Relaxed surfaces of O7Ni8 (P-3m1)

Miller indices refer to the conventional cell with roughly a = 2.9 Å, c = 18.8 Å. A slab's termination, or an adsorbate's site, needn't be the most stable one. Unless it was free, the lattice is the bulk crystal's, which may come from another functional.

A (01-15) slab (32 Ni and 28 O atoms), relaxed in r2SCAN:
60
Lattice="2.9148 0 0 -1.4574 22.6892 0 0 0 20.6273" pbc="T T F"
O 1.457 11.08 7.031
Ni 0 12.521 6.982
O 1.457 13.988 6.961
Ni 0 15.462 6.993
O 1.457 16.934 7.025
Ni 0 18.405 7.085
O 1.457 19.879 7.129
O 0 0.135 7.234
Ni 0 9.661 7.232
Ni 0 21.349 7.19
Ni 1.457 1.607 7.295
O 0 3.084 7.341
Ni 1.457 4.563 7.406
O 0 6.029 7.474
Ni 1.457 7.54 7.542
O 0 12.47 9.031
Ni 1.457 13.945 9.008
O 0 15.413 9.044
Ni 1.457 10.997 9.064
Ni 1.457 16.882 9.08
O 0 18.351 9.141
Ni 1.457 19.819 9.184
O 0 21.29 9.247
Ni 0 0.07 9.288
O 1.457 1.542 9.351
Ni 0 3.011 9.392
O 1.457 4.482 9.461
Ni 0 5.952 9.5
O 1.457 7.428 9.573
Ni 0 8.908 9.572
Ni 0 12.377 11.059
O 1.457 13.857 11.057
Ni 0 15.333 11.127
O 1.457 16.802 11.165
Ni 0 18.273 11.235
O 1.457 19.742 11.276
Ni 0 21.214 11.339
Ni 1.457 1.465 11.443
O 1.457 22.683 11.38
O 0 2.933 11.486
Ni 1.457 4.402 11.547
O 0 5.871 11.584
Ni 1.457 7.339 11.622
O 0 8.815 11.6
Ni 1.457 10.288 11.568
Ni 1.457 13.745 13.087
O 0 15.256 13.152
Ni 1.457 16.722 13.221
O 0 18.2 13.286
Ni 1.457 19.677 13.333
Ni 0 11.623 13.399
O 0 21.15 13.393
Ni 1.457 22.624 13.436
O 1.457 1.405 13.498
Ni 0 2.878 13.542
O 1.457 4.349 13.602
Ni 0 5.822 13.636
Ni 0 8.763 13.648
O 1.457 10.204 13.6
O 1.457 7.295 13.668

A (01-15) slab with H added as an adsorbate (1 H, 64 Ni and 56 O atoms, net moment 1 μB), relaxed in r2SCAN with the first 60 atoms held:
121
Lattice="5.8297 0 0 -1.4574 22.6892 0 0 0 20.6273" pbc="T T F"
Ni 0 12.521 5.732
Ni 2.915 12.521 5.732
O 1.457 13.988 5.711
O 4.372 13.988 5.711
Ni 0 15.462 5.743
Ni 2.915 15.462 5.743
O 1.457 11.08 5.781
O 4.372 11.08 5.781
O 1.457 16.934 5.775
O 4.372 16.934 5.775
Ni 0 18.405 5.835
Ni 2.915 18.405 5.835
O 1.457 19.879 5.879
O 4.372 19.879 5.879
Ni 0 21.349 5.94
Ni 2.915 21.349 5.94
O 0 0.135 5.984
O 2.915 0.135 5.984
Ni 1.457 1.607 6.045
Ni 4.372 1.607 6.045
Ni 0 9.661 5.982
Ni 2.915 9.661 5.982
O 0 3.084 6.091
O 2.915 3.084 6.091
Ni 1.457 4.563 6.156
Ni 4.372 4.563 6.156
O 0 6.029 6.224
O 2.915 6.029 6.224
Ni 1.457 7.54 6.292
Ni 4.372 7.54 6.292
Ni 1.457 10.997 7.814
Ni 4.372 10.997 7.814
O 0 12.47 7.781
O 2.915 12.47 7.781
Ni 1.457 13.945 7.758
Ni 4.372 13.945 7.758
O 0 15.413 7.794
O 2.915 15.413 7.794
Ni 1.457 16.882 7.83
Ni 4.372 16.882 7.83
O 0 18.351 7.891
O 2.915 18.351 7.891
Ni 1.457 19.819 7.934
Ni 4.372 19.819 7.934
Ni 0 0.07 8.038
Ni 2.915 0.07 8.038
O 0 21.29 7.997
O 2.915 21.29 7.997
O 1.457 1.542 8.101
O 4.372 1.542 8.101
Ni 0 3.011 8.142
Ni 2.915 3.011 8.142
O 1.457 4.482 8.211
O 4.372 4.482 8.211
Ni 0 5.952 8.25
Ni 2.915 5.952 8.25
O 1.457 7.428 8.323
O 4.372 7.428 8.323
Ni 0 8.908 8.322
Ni 2.915 8.908 8.322
Ni 0.015 12.39 9.819
Ni 2.899 12.39 9.821
O 1.457 13.869 9.791
O 4.372 13.851 9.8
Ni 0.001 15.336 9.878
Ni 2.916 15.337 9.877
O 1.458 16.802 9.917
O 4.373 16.804 9.913
Ni 0.001 18.27 9.987
Ni 2.915 18.27 9.987
O 1.458 19.742 10.026
O 4.373 19.741 10.026
Ni 0 21.211 10.09
Ni 2.915 21.211 10.09
O -1.457 22.683 10.13
O 1.458 22.683 10.13
Ni 1.457 1.463 10.193
Ni 4.372 1.463 10.193
O 0 2.935 10.236
O 2.915 2.935 10.236
Ni 1.457 4.401 10.296
Ni 4.372 4.401 10.296
O 0 5.875 10.334
O 2.915 5.875 10.334
Ni 1.456 10.297 10.337
Ni 4.372 10.297 10.308
Ni 1.457 7.341 10.369
Ni 4.372 7.341 10.37
O -0.004 8.824 10.352
O 2.917 8.824 10.352
Ni 1.465 13.648 11.815
Ni 4.376 13.773 11.813
O -0.009 15.247 11.896
O 2.929 15.247 11.893
Ni 1.459 16.692 11.974
Ni 4.374 16.712 11.973
O 0.004 18.192 12.036
O 2.913 18.192 12.036
Ni 1.458 19.666 12.083
Ni 4.373 19.667 12.083
O 0 21.145 12.142
O 2.916 21.145 12.142
O 1.458 1.403 12.247
O 4.372 1.404 12.247
Ni -0.029 11.62 12.209
Ni 2.944 11.628 12.222
Ni 1.458 22.617 12.186
Ni 4.372 22.618 12.186
Ni 0 2.874 12.291
Ni 2.915 2.874 12.291
O 1.457 4.348 12.351
O 4.372 4.35 12.352
Ni -0.001 5.817 12.384
Ni 2.915 5.817 12.384
O 1.457 7.288 12.415
O 4.371 7.304 12.419
Ni 0.002 8.755 12.399
Ni 2.911 8.755 12.398
O 1.457 10.173 12.359
O 4.369 10.231 12.353
H 1.494 12.744 13.039

A (01-15) slab with H added as an adsorbate (1 H, 64 Ni and 56 O atoms, net moment 0.6 μB), relaxed in r2SCAN with the first 60 atoms held:
121
Lattice="5.8297 0 0 -1.4574 22.6892 0 0 0 20.6273" pbc="T T F"
Ni 0 12.521 5.732
Ni 2.915 12.521 5.732
O 1.457 13.988 5.711
O 4.372 13.988 5.711
Ni 0 15.462 5.743
Ni 2.915 15.462 5.743
O 1.457 11.08 5.781
O 4.372 11.08 5.781
O 1.457 16.934 5.775
O 4.372 16.934 5.775
Ni 0 18.405 5.835
Ni 2.915 18.405 5.835
O 1.457 19.879 5.879
O 4.372 19.879 5.879
Ni 0 21.349 5.94
Ni 2.915 21.349 5.94
O 0 0.135 5.984
O 2.915 0.135 5.984
Ni 1.457 1.607 6.045
Ni 4.372 1.607 6.045
Ni 0 9.661 5.982
Ni 2.915 9.661 5.982
O 0 3.084 6.091
O 2.915 3.084 6.091
Ni 1.457 4.563 6.156
Ni 4.372 4.563 6.156
O 0 6.029 6.224
O 2.915 6.029 6.224
Ni 1.457 7.54 6.292
Ni 4.372 7.54 6.292
Ni 1.457 10.997 7.814
Ni 4.372 10.997 7.814
O 0 12.47 7.781
O 2.915 12.47 7.781
Ni 1.457 13.945 7.758
Ni 4.372 13.945 7.758
O 0 15.413 7.794
O 2.915 15.413 7.794
Ni 1.457 16.882 7.83
Ni 4.372 16.882 7.83
O 0 18.351 7.891
O 2.915 18.351 7.891
Ni 1.457 19.819 7.934
Ni 4.372 19.819 7.934
Ni 0 0.07 8.038
Ni 2.915 0.07 8.038
O 0 21.29 7.997
O 2.915 21.29 7.997
O 1.457 1.542 8.101
O 4.372 1.542 8.101
Ni 0 3.011 8.142
Ni 2.915 3.011 8.142
O 1.457 4.482 8.211
O 4.372 4.482 8.211
Ni 0 5.952 8.25
Ni 2.915 5.952 8.25
O 1.457 7.428 8.323
O 4.372 7.428 8.323
Ni 0 8.908 8.322
Ni 2.915 8.908 8.322
Ni 2.915 12.327 9.777
Ni 0 12.361 9.81
O 1.441 13.876 9.806
O 4.389 13.876 9.806
Ni 0 15.331 9.901
Ni 2.915 15.332 9.892
O 1.449 16.808 9.932
O 4.381 16.808 9.932
Ni 0 18.29 9.988
Ni 2.915 18.292 9.973
O 1.461 19.757 10.021
O 4.369 19.757 10.021
O 0 0.003 10.128
O 2.915 0.003 10.128
Ni 0 21.23 10.084
Ni 2.915 21.23 10.085
Ni 1.457 1.473 10.19
Ni 4.372 1.473 10.19
O 0 2.933 10.234
O 2.915 2.933 10.235
Ni 1.457 4.399 10.295
Ni 4.372 4.399 10.295
O 0 5.86 10.333
O 2.915 5.859 10.333
O 0 8.789 10.349
Ni 1.447 10.262 10.315
Ni 4.382 10.262 10.315
Ni 1.458 7.324 10.37
Ni 4.371 7.324 10.37
O 2.915 8.792 10.352
Ni 1.612 13.519 11.76
Ni 4.217 13.519 11.76
O 2.915 15.232 11.903
O 0 15.551 12.028
Ni 1.519 16.819 11.99
Ni 4.311 16.82 11.99
O 0 18.287 12.038
O 2.915 18.256 12.034
Ni -0.001 11.594 12.146
Ni 1.451 19.735 12.079
Ni 4.379 19.735 12.079
O 0 21.19 12.14
O 2.915 21.179 12.143
O 1.457 1.417 12.248
O 4.372 1.416 12.248
Ni 2.915 11.492 12.151
Ni 1.458 22.652 12.186
Ni 4.372 22.652 12.186
Ni 0 2.885 12.293
Ni 2.915 2.885 12.293
O 1.457 4.341 12.354
O 4.372 4.341 12.354
Ni 0 5.808 12.387
Ni 2.915 5.807 12.387
O 1.458 7.266 12.422
O 4.371 7.266 12.422
Ni 0 8.725 12.402
Ni 2.914 8.722 12.401
O 1.445 10.151 12.357
O 4.384 10.151 12.357
H 0 14.809 12.663

A (01-15) slab with S added as an adsorbate (64 Ni, 56 O and 1 S atoms), relaxed in r2SCAN with the first 60 atoms held:
121
Lattice="5.8297 0 0 -1.4574 22.6892 0 0 0 20.6273" pbc="T T F"
Ni 0 12.521 5.732
Ni 2.915 12.521 5.732
O 1.457 13.988 5.711
O 4.372 13.988 5.711
Ni 0 15.462 5.743
Ni 2.915 15.462 5.743
O 1.457 11.08 5.781
O 4.372 11.08 5.781
O 1.457 16.934 5.775
O 4.372 16.934 5.775
Ni 0 18.405 5.835
Ni 2.915 18.405 5.835
O 1.457 19.879 5.879
O 4.372 19.879 5.879
Ni 0 21.349 5.94
Ni 2.915 21.349 5.94
O 0 0.135 5.984
O 2.915 0.135 5.984
Ni 1.457 1.607 6.045
Ni 4.372 1.607 6.045
Ni 0 9.661 5.982
Ni 2.915 9.661 5.982
O 0 3.084 6.091
O 2.915 3.084 6.091
Ni 1.457 4.563 6.156
Ni 4.372 4.563 6.156
O 0 6.029 6.224
O 2.915 6.029 6.224
Ni 1.457 7.54 6.292
Ni 4.372 7.54 6.292
Ni 1.457 10.997 7.814
Ni 4.372 10.997 7.814
O 0 12.47 7.781
O 2.915 12.47 7.781
Ni 1.457 13.945 7.758
Ni 4.372 13.945 7.758
O 0 15.413 7.794
O 2.915 15.413 7.794
Ni 1.457 16.882 7.83
Ni 4.372 16.882 7.83
O 0 18.351 7.891
O 2.915 18.351 7.891
Ni 1.457 19.819 7.934
Ni 4.372 19.819 7.934
Ni 0 0.07 8.038
Ni 2.915 0.07 8.038
O 0 21.29 7.997
O 2.915 21.29 7.997
O 1.457 1.542 8.101
O 4.372 1.542 8.101
Ni 0 3.011 8.142
Ni 2.915 3.011 8.142
O 1.457 4.482 8.211
O 4.372 4.482 8.211
Ni 0 5.952 8.25
Ni 2.915 5.952 8.25
O 1.457 7.428 8.323
O 4.372 7.428 8.323
Ni 0 8.908 8.322
Ni 2.915 8.908 8.322
Ni 2.895 12.353 9.813
O 4.364 13.844 9.826
O 1.45 13.855 9.821
Ni -0.004 12.381 9.85
Ni -0.006 15.347 9.857
Ni 2.916 15.338 9.877
O 1.458 16.809 9.912
O 4.373 16.814 9.905
Ni 0.002 18.281 9.983
Ni 2.915 18.281 9.981
O 1.458 19.747 10.024
O 4.373 19.747 10.025
Ni 0.001 21.218 10.088
Ni 2.916 21.218 10.088
O -1.456 22.685 10.13
O 1.458 22.685 10.13
Ni 1.459 1.465 10.192
Ni 4.374 1.465 10.192
O 0.002 2.932 10.235
O 2.917 2.932 10.235
Ni 1.46 4.399 10.296
Ni 4.375 4.399 10.296
O 0.003 5.867 10.333
O 2.919 5.866 10.333
O -0.006 8.811 10.341
O 2.931 8.804 10.345
Ni 1.459 10.265 10.295
Ni 4.384 10.321 10.337
Ni 1.463 7.333 10.366
Ni 4.376 7.335 10.366
Ni 1.4 13.8 11.849
Ni 4.408 13.802 11.851
O -0.009 15.277 11.866
O 2.943 15.299 11.888
Ni 1.468 16.736 11.97
Ni 4.372 16.749 11.965
O 0.005 18.206 12.033
O 2.914 18.217 12.032
Ni 1.459 19.687 12.083
Ni 4.374 19.687 12.082
O 0.001 21.154 12.142
O 2.916 21.155 12.142
O 1.459 1.404 12.247
O 4.374 1.405 12.248
Ni 1.459 22.627 12.187
Ni 4.374 22.627 12.187
Ni 0.003 2.875 12.292
Ni 2.918 2.875 12.292
O 1.465 10.094 12.277
O 4.393 10.25 12.33
Ni 0.066 11.596 12.32
Ni 3.011 11.615 12.302
O 1.461 4.341 12.351
O 4.376 4.345 12.352
Ni 0.005 5.809 12.385
Ni 2.921 5.81 12.385
O 1.467 7.266 12.411
O 4.382 7.299 12.42
Ni 0.013 8.732 12.386
Ni 2.924 8.738 12.385
S 1.654 12.677 13.659

A (01-15) slab (64 Ni and 56 O atoms), relaxed in r2SCAN with the first 60 atoms held:
120
Lattice="5.8297 0 0 -1.4574 22.6892 0 0 0 20.6273" pbc="T T F"
Ni 0 12.521 5.732
Ni 2.915 12.521 5.732
O 1.457 13.988 5.711
O 4.372 13.988 5.711
Ni 0 15.462 5.743
Ni 2.915 15.462 5.743
O 1.457 11.08 5.781
O 4.372 11.08 5.781
O 1.457 16.934 5.775
O 4.372 16.934 5.775
Ni 0 18.405 5.835
Ni 2.915 18.405 5.835
O 1.457 19.879 5.879
O 4.372 19.879 5.879
Ni 0 21.349 5.94
Ni 2.915 21.349 5.94
O 0 0.135 5.984
O 2.915 0.135 5.984
Ni 1.457 1.607 6.045
Ni 4.372 1.607 6.045
Ni 0 9.661 5.982
Ni 2.915 9.661 5.982
O 0 3.084 6.091
O 2.915 3.084 6.091
Ni 1.457 4.563 6.156
Ni 4.372 4.563 6.156
O 0 6.029 6.224
O 2.915 6.029 6.224
Ni 1.457 7.54 6.292
Ni 4.372 7.54 6.292
Ni 1.457 10.997 7.814
Ni 4.372 10.997 7.814
O 0 12.47 7.781
O 2.915 12.47 7.781
Ni 1.457 13.945 7.758
Ni 4.372 13.945 7.758
O 0 15.413 7.794
O 2.915 15.413 7.794
Ni 1.457 16.882 7.83
Ni 4.372 16.882 7.83
O 0 18.351 7.891
O 2.915 18.351 7.891
Ni 1.457 19.819 7.934
Ni 4.372 19.819 7.934
Ni 0 0.07 8.038
Ni 2.915 0.07 8.038
O 0 21.29 7.997
O 2.915 21.29 7.997
O 1.457 1.542 8.101
O 4.372 1.542 8.101
Ni 0 3.011 8.142
Ni 2.915 3.011 8.142
O 1.457 4.482 8.211
O 4.372 4.482 8.211
Ni 0 5.952 8.25
Ni 2.915 5.952 8.25
O 1.457 7.428 8.323
O 4.372 7.428 8.323
Ni 0 8.908 8.322
Ni 2.915 8.908 8.322
Ni 0 12.376 9.809
Ni 2.915 12.376 9.809
O 1.457 13.856 9.806
O 4.372 13.856 9.806
Ni 0 15.332 9.878
Ni 2.915 15.332 9.878
O 1.457 16.801 9.915
O 4.372 16.801 9.915
Ni 0 18.272 9.985
Ni 2.915 18.272 9.985
O 1.457 19.741 10.026
O 4.372 19.741 10.026
Ni 0 21.213 10.089
Ni 2.915 21.213 10.089
O -1.458 22.683 10.13
O 1.457 22.683 10.13
Ni 1.457 1.465 10.193
Ni 4.372 1.465 10.193
O 0 2.933 10.236
O 2.915 2.933 10.236
Ni 1.457 4.401 10.297
Ni 4.372 4.401 10.297
O 0 5.871 10.334
O 2.915 5.871 10.334
O 0 8.815 10.35
O 2.915 8.815 10.35
Ni 1.457 10.286 10.317
Ni 4.372 10.287 10.317
Ni 1.457 7.338 10.371
Ni 4.372 7.338 10.371
Ni 1.457 13.743 11.836
Ni 4.372 13.743 11.837
O 0 15.253 11.903
O 2.914 15.253 11.903
Ni 1.457 16.72 11.971
Ni 4.372 16.72 11.971
O 0 18.199 12.036
O 2.915 18.199 12.036
Ni -0.001 11.622 12.148
Ni 2.915 11.622 12.148
Ni 1.457 19.676 12.082
Ni 4.372 19.676 12.082
O 0 21.148 12.142
O 2.915 21.148 12.142
O 1.457 1.404 12.248
O 4.372 1.404 12.248
Ni 1.457 22.624 12.186
Ni 4.372 22.624 12.186
Ni 0 2.878 12.292
Ni 2.915 2.878 12.292
O 1.457 10.204 12.35
O 4.372 10.203 12.35
O 1.457 4.349 12.352
O 4.372 4.349 12.352
Ni 0 5.821 12.385
Ni 2.915 5.821 12.385
O 1.457 7.295 12.418
O 4.372 7.294 12.418
Ni 0 8.762 12.398
Ni 2.914 8.762 12.398
